Relaxed structures from a DFT study of these cases:
- Sn on In's site with added H near the interface of amorphous HfO2 on amorphous In3GaZn2O8
- Sn on In's site near the interface of amorphous HfO2 on amorphous In3GaZn2O8

They can include metastable forms and reference structures, such as a clean host or a free molecule. Learned potentials proposed many of the starting structures, and made any amorphous part.

A periodic cell (Ga10Hf40In29O160SnZn20, net moment 1 μB), relaxed in r2SCAN:
260
Lattice="11 0 0 0 11 0 0 0 26.6804" pbc="T T T"
O 4.337 5.716 0.318
In 1.728 9.243 0.28
O 5.075 10.977 0.509
Ga 0.829 4.066 0.746
O 3.479 8.24 0.723
O 10.499 5.373 0.896
In 9.618 1.812 0.955
Zn 5.069 1.851 1.069
O 0.417 7.751 1.12
O 6.982 5.275 1.432
Zn 6.906 7.378 1.428
O 7.425 9.633 1.478
O 8.856 7.321 1.574
In 9.629 9.367 1.808
O 0.56 2.596 1.902
O 0.714 10.174 1.926
In 1.853 0.934 2.045
O 1.932 5.016 2.007
In 4.855 9.484 1.972
In 3.663 6.471 2.108
Zn 7.232 0.372 2.321
In 8.874 5.245 2.322
O 3.556 2.146 2.39
Ga 0.739 6.439 2.415
O 9.242 0.381 2.489
O 6.386 2.223 2.54
Zn 5.93 4.085 2.489
O 9.114 3.177 2.749
O 5.387 7.581 2.762
O 3.138 10.392 2.966
Zn 3.013 3.763 3.316
O 2.131 7.306 3.309
O 4.582 4.99 3.484
O 5.801 10.656 3.564
O 10.518 5.861 3.665
Zn 4.306 0.876 3.78
In 1.576 9.215 3.775
O 10.292 9.05 3.904
Zn 7.755 2.385 3.966
In 10.961 3.399 3.962
O 0.697 1.273 4.229
O 7.887 5.598 4.221
In 9.978 0.092 4.537
In 5.771 6.553 4.664
In 9.253 7.344 4.684
O 1.85 3.813 4.855
O 7.287 8.05 4.923
O 8.031 0.648 4.959
O 3.543 1.381 5.427
In 6.656 9.906 5.358
O 7.05 3.052 5.669
O 9.778 3.644 5.651
Ga 8.072 4.623 5.834
O 3.876 6.863 5.768
O 1.89 9.141 5.847
In 1.567 1.392 6.178
In 2.618 5.217 6.209
O 6.303 5.444 6.347
O 4.755 9.687 6.397
O 10.748 0.086 6.541
O 9.901 7.979 6.557
Ga 3.41 8.406 6.631
Ga 4.256 0.425 6.829
Zn 5.483 3.546 6.836
In 7.643 1.408 6.962
Zn 0.327 9.206 6.982
O 7.494 10.333 7.238
O 5.575 1.536 7.425
O 8.787 5.352 7.429
O 0.992 5.551 7.416
O 3.797 4.144 7.498
In 10.538 4.008 7.666
O 2.72 0.408 7.821
O 0.851 2.335 7.94
Ga 9.133 7.097 7.926
O 9.071 2.31 8.119
Zn 6.486 6.016 8.137
O 2.968 8.081 8.473
In 10.366 0.591 8.577
O 6.364 4.027 8.778
O 7.55 7.582 8.775
Zn 1.397 6.657 8.946
O 0.559 9.721 8.914
In 7.054 9.719 9.142
O 10.399 7.02 9.272
Zn 5.403 1.288 9.418
Zn 2.121 2.075 9.379
In 2.667 10.004 9.415
In 4.362 4.438 9.525
O 7.266 1.081 9.724
O 5.36 6.37 9.741
O 4.871 10.367 9.658
In 8.024 3.337 9.761
O 10.037 4.256 9.802
O 9.112 10.017 9.785
O 4.007 2.447 9.91
O 2.687 5.654 10.152
Ga 10.52 8.766 10.277
O 10.456 1.209 10.539
In 3.783 7.384 10.578
O 2.316 0.533 10.743
Ga 9.799 5.92 10.787
O 1.193 7.783 10.859
In 7.002 7.074 11.032
O 1.646 3.018 11.173
O 8.007 5.279 11.18
O 6.562 9.089 11.158
In 8.557 0.569 11.277
O 9.18 7.688 11.355
In 10.604 3.054 11.616
O 3.389 9.101 11.636
Ga 5.061 10.117 11.618
O 8.477 2.693 11.766
Zn 0.8 0.419 11.887
In 3.569 1.97 11.956
In 2.041 4.863 12.033
O 4.037 4.104 12.089
O 10.867 5.242 12.176
O 10.958 9.673 12.167
O 5.412 0.894 12.253
O 5.278 6.826 12.457
Sn 1.4 8.299 12.776
Zn 8.07 4.238 12.911
In 9.158 8.8 13.134
O 8.095 10.671 13.057
O 10.785 1.519 13.165
Ga 4.982 5.169 13.211
O 2.286 6.52 13.371
O 2.58 1.006 13.554
O 5.178 9.85 13.649
O 6.394 4.164 13.772
O 1.229 3.908 13.934
O 10.784 7.558 13.857
Zn 5.835 8.028 13.946
O 7.705 7.67 14.023
Hf 6.344 0.426 14.218
O 9.258 4.608 14.389
Hf 0.066 5.599 14.37
Zn 3.376 10.411 14.352
O 2.264 8.791 14.564
Zn 9.766 0.712 14.701
Hf 1.163 2.044 14.694
O 4.307 5.335 14.963
O 5.202 1.952 15.074
O 8.051 0.469 15.403
Hf 3.117 6.984 15.365
O 0.46 10.93 15.379
Zn 8.288 6.73 15.553
O 10.422 2.422 15.688
Hf 5.811 3.929 15.744
O 4.877 7.991 15.653
O 1.519 5.848 15.906
O 5.805 10.766 16.144
O 2.452 2.392 16.222
O 10.026 5.999 16.22
O 3.084 10.738 16.287
O 7.484 2.848 16.359
Hf 9.265 3.901 16.406
O 6.933 5.487 16.362
Hf 1.333 9.77 16.713
Hf 4.321 1.236 16.835
O 7.636 7.974 17.028
O 2.456 7.875 17.235
Hf 5.796 8.951 17.183
Hf 7.785 0.968 17.327
O 4.649 3.431 17.318
O 10.777 8.322 17.382
O 0.121 4.134 17.592
Hf 0.633 6.451 17.67
O 9.473 10.724 17.666
Hf 2.005 3.348 17.904
O 8.63 4.695 18.185
O 5.928 1.301 18.292
O 9.214 2.113 18.267
Hf 7.075 6.045 18.335
Hf 9.02 8.844 18.338
O 5.29 7.409 18.412
O 4.485 9.925 18.514
O 7.21 10.06 18.504
O 1.27 10.703 18.485
O 3.349 1.909 18.669
O 2.181 5.202 18.726
O 0.877 2.166 19.121
Hf 10.462 0.598 19.249
O 5.972 4.838 19.323
Hf 5.229 3.025 19.432
Hf 10.041 3.71 19.43
Hf 3.616 8.179 19.396
O 10.674 5.899 19.5
O 8.335 7.219 19.484
O 1.494 7.744 19.729
O 10.002 9.513 19.999
Hf 5.891 10.723 20.028
Hf 2.489 0.706 20.097
O 6.817 2.447 20.488
Hf 1.524 5.8 20.645
O 4.506 1.053 20.72
O 9.807 1.975 20.717
O 8.686 4.531 20.705
O 3.627 6.598 20.661
O 2.708 9.739 20.737
O 5.068 9.05 20.895
O 0.622 0.21 21.012
O 0.468 4.02 21.04
O 4.28 3.704 21.128
Hf 9.289 6.365 21.141
Hf 0.697 9.095 21.194
O 7.317 10.656 21.382
O 2.288 1.95 21.72
O 0.102 7 21.873
Hf 7.498 3.48 21.986
Hf 0.301 2.166 22.098
O 8.024 7.621 22.09
Hf 4.4 5.501 22.217
O 6.414 5.196 22.381
O 2.259 5.645 22.533
Hf 3.903 9.139 22.601
Hf 4.148 2.158 22.65
Hf 8.204 9.535 22.669
O 1.963 8.572 22.818
O 10.222 9.405 22.793
O 4.184 0.04 23.111
O 8.865 5.368 23.069
O 6.191 2.357 23.236
O 8.907 2.613 23.272
O 4.81 7.37 23.266
O 4.034 4.056 23.614
O 0.596 0.679 23.73
O 0.443 3.261 23.821
Hf 7.264 6.584 23.804
Hf 1.353 6.872 23.832
O 8.618 10.923 24.249
O 7.278 8.647 24.266
Hf 9.724 4.207 24.549
O 3.218 1.845 24.561
Hf 7.521 1.701 24.678
Hf 10.508 10.243 24.699
O 3.759 9.193 24.85
O 6.131 0.185 24.915
O 10.935 5.907 24.899
O 5.76 5.785 24.994
O 2.807 6.3 25.043
O 0.59 8.499 25.242
Hf 4.123 0.117 25.264
Hf 1.174 1.882 25.282
O 8.036 3.509 25.481
O 8.412 6.249 25.484
Hf 3.859 4.29 25.59
Hf 4.49 7.37 25.594
Hf 7.277 9.888 26.087
O 10.846 0.547 26.212
O 10.591 3.103 26.189
O 9.287 9.139 26.214
O 5.296 3.116 26.33
O 2.161 3.511 26.278
Zn 6.748 4.67 26.308
Hf 10.034 7.106 26.353
O 2.386 0.301 26.504
O 7.926 0.955 26.633
O 6.051 8.269 26.554

A periodic cell (Ga10Hf40In29O160SnZn20, charge +1), relaxed in r2SCAN:
260
Lattice="11 0 0 0 11 0 0 0 26.6804" pbc="T T T"
O 4.344 5.727 0.326
In 1.727 9.244 0.274
O 5.072 10.992 0.525
Ga 0.836 4.068 0.749
O 3.475 8.248 0.734
O 10.513 5.384 0.916
In 9.628 1.815 0.955
Zn 5.069 1.865 1.069
O 0.409 7.77 1.133
O 6.991 5.285 1.437
Zn 6.91 7.385 1.433
O 7.43 9.634 1.485
O 8.858 7.327 1.601
In 9.63 9.376 1.806
O 0.576 2.6 1.919
O 0.717 10.187 1.934
In 1.874 0.935 2.007
O 1.939 5.024 2.006
In 4.86 9.488 1.968
In 3.661 6.483 2.108
Zn 7.224 0.394 2.274
In 8.878 5.246 2.327
O 3.563 2.15 2.399
Ga 0.735 6.44 2.411
O 9.241 0.39 2.495
O 6.394 2.24 2.538
Zn 5.924 4.096 2.472
O 9.125 3.18 2.761
O 5.385 7.588 2.774
O 3.139 10.397 2.967
Zn 3.014 3.773 3.301
O 2.125 7.307 3.312
O 4.587 4.997 3.484
O 5.805 10.675 3.557
O 10.518 5.875 3.672
Zn 4.294 0.873 3.788
In 1.575 9.218 3.756
O 10.292 9.065 3.91
Zn 7.753 2.384 3.965
In 10.972 3.395 3.965
O 7.895 5.605 4.228
O 0.687 1.276 4.253
In 9.969 0.101 4.533
In 5.773 6.555 4.662
In 9.25 7.35 4.67
O 1.855 3.84 4.836
O 7.289 8.059 4.915
O 8.029 0.652 4.965
In 6.65 9.913 5.341
O 3.529 1.37 5.437
O 9.788 3.641 5.648
O 7.059 3.053 5.672
Ga 8.079 4.622 5.833
O 3.869 6.866 5.761
O 1.88 9.155 5.83
In 1.559 1.338 6.192
In 2.621 5.217 6.206
O 6.306 5.448 6.341
O 4.749 9.685 6.375
O 10.727 0.066 6.542
O 9.902 7.96 6.546
Ga 3.398 8.412 6.619
Ga 4.254 0.416 6.838
Zn 5.488 3.546 6.835
In 7.639 1.403 6.968
Zn 0.322 9.19 6.979
O 7.479 10.328 7.225
O 5.572 1.534 7.415
O 8.791 5.338 7.429
O 0.999 5.54 7.417
O 3.806 4.152 7.492
In 10.545 3.998 7.664
O 2.716 0.373 7.822
O 0.852 2.316 7.931
Ga 9.134 7.084 7.92
O 9.079 2.302 8.108
Zn 6.48 6.011 8.134
O 2.958 8.075 8.45
In 10.361 0.579 8.579
O 6.364 4.019 8.772
O 7.551 7.574 8.762
Zn 1.406 6.658 8.944
O 0.554 9.712 8.904
In 7.048 9.708 9.128
O 10.404 7.014 9.263
Zn 5.408 1.289 9.418
Zn 2.111 2.057 9.379
In 2.669 9.975 9.43
In 4.36 4.429 9.526
O 4.889 10.367 9.631
O 7.273 1.086 9.706
O 5.359 6.362 9.736
In 8.028 3.333 9.753
O 10.039 4.246 9.792
O 9.104 10.014 9.768
O 3.999 2.438 9.895
O 2.686 5.649 10.15
Ga 10.513 8.763 10.268
O 10.453 1.202 10.536
In 3.794 7.353 10.619
O 2.309 0.523 10.733
Ga 9.798 5.912 10.775
O 1.199 7.792 10.847
In 7.004 7.065 11.03
O 6.563 9.078 11.141
O 1.641 3.008 11.161
O 8.006 5.271 11.167
In 8.552 0.567 11.271
O 9.178 7.682 11.341
In 10.601 3.045 11.621
O 3.404 9.109 11.587
Ga 5.071 10.116 11.602
O 8.474 2.689 11.755
Zn 0.8 0.412 11.893
In 3.566 1.962 11.947
In 2.036 4.846 12.031
O 4.039 4.1 12.068
O 5.411 0.892 12.231
O 10.863 5.236 12.163
O 10.944 9.666 12.153
O 5.263 6.822 12.443
Sn 1.371 8.284 12.771
Zn 8.062 4.229 12.906
O 8.081 10.66 13.041
In 9.141 8.793 13.125
O 10.775 1.508 13.162
Ga 4.973 5.162 13.206
O 2.286 6.515 13.345
O 2.571 0.999 13.539
O 5.172 9.848 13.631
O 6.387 4.163 13.763
O 10.765 7.546 13.846
O 1.22 3.896 13.918
Zn 5.824 8.027 13.943
O 7.69 7.649 14.001
Hf 6.337 0.424 14.216
Zn 3.37 10.408 14.347
O 9.254 4.588 14.38
Hf 0.053 5.584 14.363
O 2.262 8.786 14.529
Zn 9.763 0.708 14.711
Hf 1.159 2.032 14.695
O 4.298 5.333 14.952
O 5.192 1.948 15.064
O 8.044 0.459 15.396
Hf 3.105 6.984 15.352
O 0.459 10.925 15.372
Zn 8.274 6.731 15.55
O 4.867 7.99 15.646
O 10.421 2.418 15.688
Hf 5.805 3.926 15.739
O 1.507 5.841 15.888
O 5.794 10.762 16.134
O 2.448 2.39 16.218
O 10.013 5.992 16.208
O 7.477 2.842 16.35
O 3.076 10.732 16.28
Hf 9.257 3.895 16.407
O 6.925 5.483 16.359
Hf 1.324 9.768 16.723
Hf 4.313 1.233 16.831
O 7.628 7.974 17.022
O 2.432 7.875 17.207
Hf 5.787 8.949 17.18
Hf 7.78 0.965 17.324
O 4.647 3.427 17.314
O 10.764 8.317 17.381
O 0.114 4.136 17.588
Hf 0.624 6.447 17.657
O 9.469 10.725 17.665
Hf 1.997 3.348 17.901
O 8.624 4.696 18.184
O 5.923 1.299 18.288
O 9.207 2.115 18.264
Hf 7.067 6.043 18.334
Hf 9.012 8.844 18.339
O 5.282 7.408 18.409
O 4.479 9.925 18.513
O 7.202 10.06 18.5
O 1.264 10.705 18.488
O 3.343 1.91 18.667
O 2.174 5.203 18.72
O 0.87 2.17 19.122
Hf 10.454 0.601 19.251
O 5.969 4.833 19.325
Hf 5.224 3.022 19.429
Hf 10.035 3.714 19.43
Hf 3.623 8.183 19.413
O 10.671 5.905 19.498
O 8.325 7.219 19.484
O 1.502 7.751 19.732
O 9.999 9.512 19.999
Hf 5.886 10.726 20.026
Hf 2.483 0.71 20.099
O 6.811 2.438 20.488
Hf 1.522 5.804 20.641
O 4.5 1.053 20.721
O 9.799 1.982 20.718
O 8.683 4.535 20.711
O 3.628 6.591 20.663
O 2.703 9.747 20.748
O 5.059 9.048 20.895
O 0.615 0.216 21.014
O 0.465 4.024 21.041
O 4.284 3.702 21.134
Hf 9.287 6.371 21.138
Hf 0.694 9.099 21.195
O 7.308 10.653 21.385
O 2.285 1.953 21.724
O 0.1 7.005 21.873
Hf 7.493 3.475 21.981
Hf 0.298 2.172 22.094
O 8.021 7.626 22.095
Hf 4.4 5.499 22.219
O 6.415 5.196 22.387
O 2.257 5.646 22.534
Hf 3.897 9.144 22.605
Hf 4.146 2.158 22.651
Hf 8.198 9.538 22.675
O 1.958 8.575 22.826
O 10.215 9.411 22.799
O 4.192 0.042 23.119
O 8.871 5.378 23.078
O 6.191 2.357 23.246
O 8.9 2.618 23.279
O 4.803 7.375 23.273
O 4.032 4.056 23.621
O 0.594 0.681 23.733
O 0.438 3.262 23.826
Hf 7.267 6.583 23.804
Hf 1.353 6.871 23.829
O 7.277 8.646 24.277
O 8.613 10.925 24.266
Hf 9.722 4.212 24.55
O 3.214 1.842 24.566
Hf 7.519 1.709 24.685
Hf 10.508 10.248 24.698
O 6.132 0.189 24.931
O 10.936 5.911 24.91
O 3.749 9.2 24.862
O 5.761 5.792 24.997
O 2.806 6.304 25.052
O 0.587 8.502 25.248
Hf 4.127 0.122 25.268
Hf 1.174 1.891 25.276
O 8.045 3.507 25.499
O 8.411 6.252 25.499
Hf 3.861 4.301 25.594
Hf 4.491 7.376 25.592
Hf 7.282 9.886 26.088
O 10.85 0.555 26.217
O 10.598 3.114 26.204
O 9.291 9.142 26.227
O 5.301 3.131 26.34
O 2.171 3.507 26.289
Zn 6.757 4.685 26.307
Hf 10.036 7.11 26.357
O 2.389 0.304 26.521
O 6.041 8.282 26.572
O 7.923 0.957 26.657

A periodic cell (Ga10Hf40In29O160SnZn20, charge +1), relaxed in HSE06:
260
Lattice="11 0 0 0 11 0 0 0 26.6804" pbc="T T T"
O 4.349 5.782 0.324
In 1.726 9.244 0.275
O 5.06 0.027 0.544
O 3.485 8.286 0.726
Ga 0.831 4.074 0.759
O 10.516 5.397 0.922
In 9.647 1.817 0.96
Zn 5.078 1.89 1.102
O 0.419 7.782 1.126
O 7.032 5.31 1.433
Zn 6.915 7.404 1.427
O 7.444 9.665 1.475
O 8.869 7.357 1.58
In 9.628 9.399 1.803
In 1.907 0.936 1.939
O 0.605 2.587 1.92
O 0.714 10.204 1.922
O 1.947 5.059 1.975
In 4.855 9.515 1.967
In 3.67 6.523 2.105
Zn 7.222 0.405 2.296
In 8.902 5.271 2.343
O 3.564 2.151 2.422
Ga 0.742 6.457 2.407
O 9.243 0.409 2.497
O 6.437 2.274 2.531
Zn 5.949 4.128 2.453
O 9.172 3.209 2.775
O 5.387 7.624 2.769
O 3.121 10.406 2.945
Zn 3.023 3.813 3.262
O 2.131 7.346 3.28
O 4.607 5.033 3.451
O 5.782 10.693 3.564
O 10.507 5.955 3.662
In 1.556 9.238 3.728
Zn 4.239 0.859 3.822
O 10.275 9.092 3.903
Zn 7.779 2.41 3.968
In 10.995 3.363 3.992
O 7.907 5.624 4.236
O 0.646 1.291 4.322
In 9.95 0.105 4.54
In 5.769 6.57 4.659
In 9.241 7.381 4.667
O 1.855 3.942 4.768
O 7.28 8.078 4.899
O 8.018 0.653 4.961
In 6.629 9.918 5.335
O 3.474 1.329 5.477
O 7.085 3.068 5.68
O 9.808 3.672 5.652
O 3.846 6.875 5.73
Ga 8.097 4.638 5.836
O 1.86 9.205 5.792
In 1.528 1.2 6.242
In 2.611 5.224 6.201
O 6.316 5.472 6.331
O 4.734 9.687 6.354
O 10.681 0.018 6.561
O 9.906 7.918 6.55
Ga 3.369 8.425 6.58
Zn 5.51 3.564 6.835
Ga 4.253 0.405 6.867
In 7.632 1.402 6.955
Zn 0.318 9.161 6.987
O 7.439 10.339 7.22
O 5.57 1.544 7.397
O 8.793 5.31 7.449
O 3.828 4.194 7.471
O 1.019 5.489 7.452
In 10.556 3.962 7.665
O 2.729 0.321 7.869
O 0.843 2.261 7.931
Ga 9.152 7.045 7.93
O 9.078 2.271 8.092
Zn 6.47 6.005 8.137
O 2.899 8.076 8.376
In 10.335 0.551 8.591
O 6.363 4.024 8.785
O 7.561 7.556 8.756
Zn 1.45 6.663 8.941
O 0.536 9.704 8.914
In 7.045 9.682 9.112
O 10.419 6.992 9.275
Zn 5.415 1.298 9.406
Zn 2.117 1.992 9.377
In 4.345 4.428 9.495
In 2.684 9.898 9.463
O 4.951 10.373 9.603
O 7.283 1.138 9.723
In 8.029 3.312 9.74
O 10.026 4.215 9.786
O 5.339 6.358 9.751
O 9.079 10.006 9.767
O 3.997 2.446 9.893
O 2.696 5.641 10.191
Ga 10.504 8.752 10.262
O 10.438 1.168 10.543
O 2.321 0.476 10.738
Ga 9.8 5.883 10.768
In 3.823 7.258 10.81
O 1.215 7.835 10.852
In 7.011 7.042 10.991
O 6.584 9.044 11.134
O 1.63 2.97 11.155
O 8.011 5.267 11.169
In 8.534 0.566 11.269
O 9.182 7.664 11.331
O 3.475 9.106 11.519
In 10.6 3.011 11.604
Ga 5.109 10.109 11.572
O 8.49 2.687 11.747
Zn 0.794 0.385 11.887
In 3.566 1.932 11.933
In 2.028 4.788 12.045
O 4.019 4.061 12.105
O 5.41 0.874 12.227
O 10.865 5.206 12.151
O 10.911 9.645 12.174
O 5.282 6.774 12.467
Sn 1.294 8.238 12.783
Zn 8.046 4.205 12.903
O 8.073 10.656 13.032
In 9.104 8.779 13.095
O 10.789 1.495 13.163
Ga 4.962 5.115 13.231
O 2.319 6.512 13.285
O 2.586 0.996 13.536
O 5.181 9.84 13.629
O 6.382 4.134 13.782
O 10.726 7.498 13.834
O 1.217 3.873 13.91
O 7.692 7.674 14.037
Zn 5.823 8.02 13.955
Hf 6.335 0.412 14.22
Hf 0.025 5.533 14.346
Zn 3.364 10.386 14.336
O 9.24 4.554 14.386
O 2.251 8.77 14.468
Zn 9.768 0.713 14.721
Hf 1.168 2.003 14.693
O 4.297 5.323 14.966
O 5.199 1.933 15.082
Hf 3.084 6.978 15.323
O 8.041 0.463 15.395
O 0.467 10.922 15.385
Zn 8.271 6.733 15.571
O 10.435 2.419 15.685
O 4.843 7.981 15.653
Hf 5.806 3.916 15.759
O 1.493 5.816 15.84
O 5.8 10.754 16.145
O 2.448 2.368 16.226
O 10.011 5.971 16.195
O 3.079 10.707 16.279
O 7.475 2.835 16.371
Hf 9.257 3.876 16.419
O 6.926 5.474 16.373
Hf 1.321 9.763 16.745
Hf 4.309 1.222 16.837
O 7.62 7.964 17.05
O 2.354 7.86 17.124
Hf 5.778 8.94 17.185
Hf 7.778 0.958 17.326
O 4.641 3.405 17.319
O 10.742 8.308 17.394
O 0.119 4.135 17.588
Hf 0.616 6.432 17.614
O 9.46 10.726 17.686
Hf 2.003 3.345 17.896
O 8.642 4.706 18.186
O 5.924 1.291 18.303
O 9.219 2.12 18.255
Hf 7.078 6.039 18.343
O 5.287 7.413 18.43
Hf 9.008 8.845 18.363
O 4.487 9.917 18.529
O 7.195 10.056 18.502
O 1.265 10.707 18.502
O 3.346 1.913 18.676
O 2.169 5.208 18.698
O 0.88 2.176 19.124
Hf 10.461 0.611 19.255
O 5.975 4.818 19.304
Hf 5.228 3.015 19.443
Hf 10.048 3.723 19.431
O 10.694 5.928 19.493
O 8.331 7.219 19.499
Hf 3.682 8.194 19.496
O 1.565 7.778 19.765
O 10.014 9.52 20.007
Hf 5.888 10.736 20.025
Hf 2.483 0.727 20.113
O 6.816 2.442 20.499
Hf 1.541 5.822 20.626
O 4.504 1.061 20.727
O 9.813 1.996 20.712
O 8.693 4.543 20.707
O 3.655 6.556 20.668
O 2.718 9.78 20.788
O 5.058 9.048 20.919
O 0.619 0.235 21.015
O 0.471 4.04 21.033
Hf 9.309 6.373 21.137
O 4.316 3.707 21.161
Hf 0.711 9.114 21.202
O 7.311 10.636 21.376
O 2.294 1.97 21.733
O 0.121 7.019 21.866
Hf 7.495 3.494 21.982
Hf 0.305 2.193 22.092
O 8.052 7.629 22.103
Hf 4.404 5.506 22.254
O 6.424 5.218 22.397
O 2.261 5.656 22.53
Hf 3.896 9.175 22.642
Hf 4.158 2.172 22.666
Hf 8.216 9.541 22.671
O 1.966 8.588 22.839
O 10.231 9.421 22.803
O 4.215 0.069 23.139
O 8.883 5.382 23.068
O 6.204 2.372 23.254
O 8.903 2.638 23.275
O 4.795 7.398 23.279
O 4.039 4.061 23.647
O 0.594 0.704 23.727
O 0.43 3.278 23.829
Hf 7.289 6.593 23.804
Hf 1.36 6.879 23.824
O 7.3 8.655 24.272
O 8.626 10.928 24.254
O 3.215 1.848 24.58
Hf 9.718 4.239 24.561
Hf 7.544 1.716 24.675
Hf 10.523 10.263 24.696
O 10.95 5.928 24.915
O 3.763 9.227 24.86
O 6.148 0.21 24.952
O 5.774 5.825 25
O 2.823 6.322 25.043
Hf 4.141 0.145 25.285
Hf 1.172 1.918 25.265
O 0.6 8.521 25.25
O 8.037 3.521 25.483
O 8.441 6.242 25.482
Hf 3.848 4.345 25.614
Hf 4.506 7.405 25.592
Hf 7.31 9.905 26.082
O 10.864 0.578 26.205
O 10.593 3.129 26.214
O 9.312 9.16 26.223
O 2.162 3.526 26.287
Zn 6.759 4.697 26.308
O 5.272 3.197 26.405
Hf 10.045 7.124 26.367
O 2.39 0.3 26.521
O 7.962 0.973 26.636
O 6.056 8.315 26.564
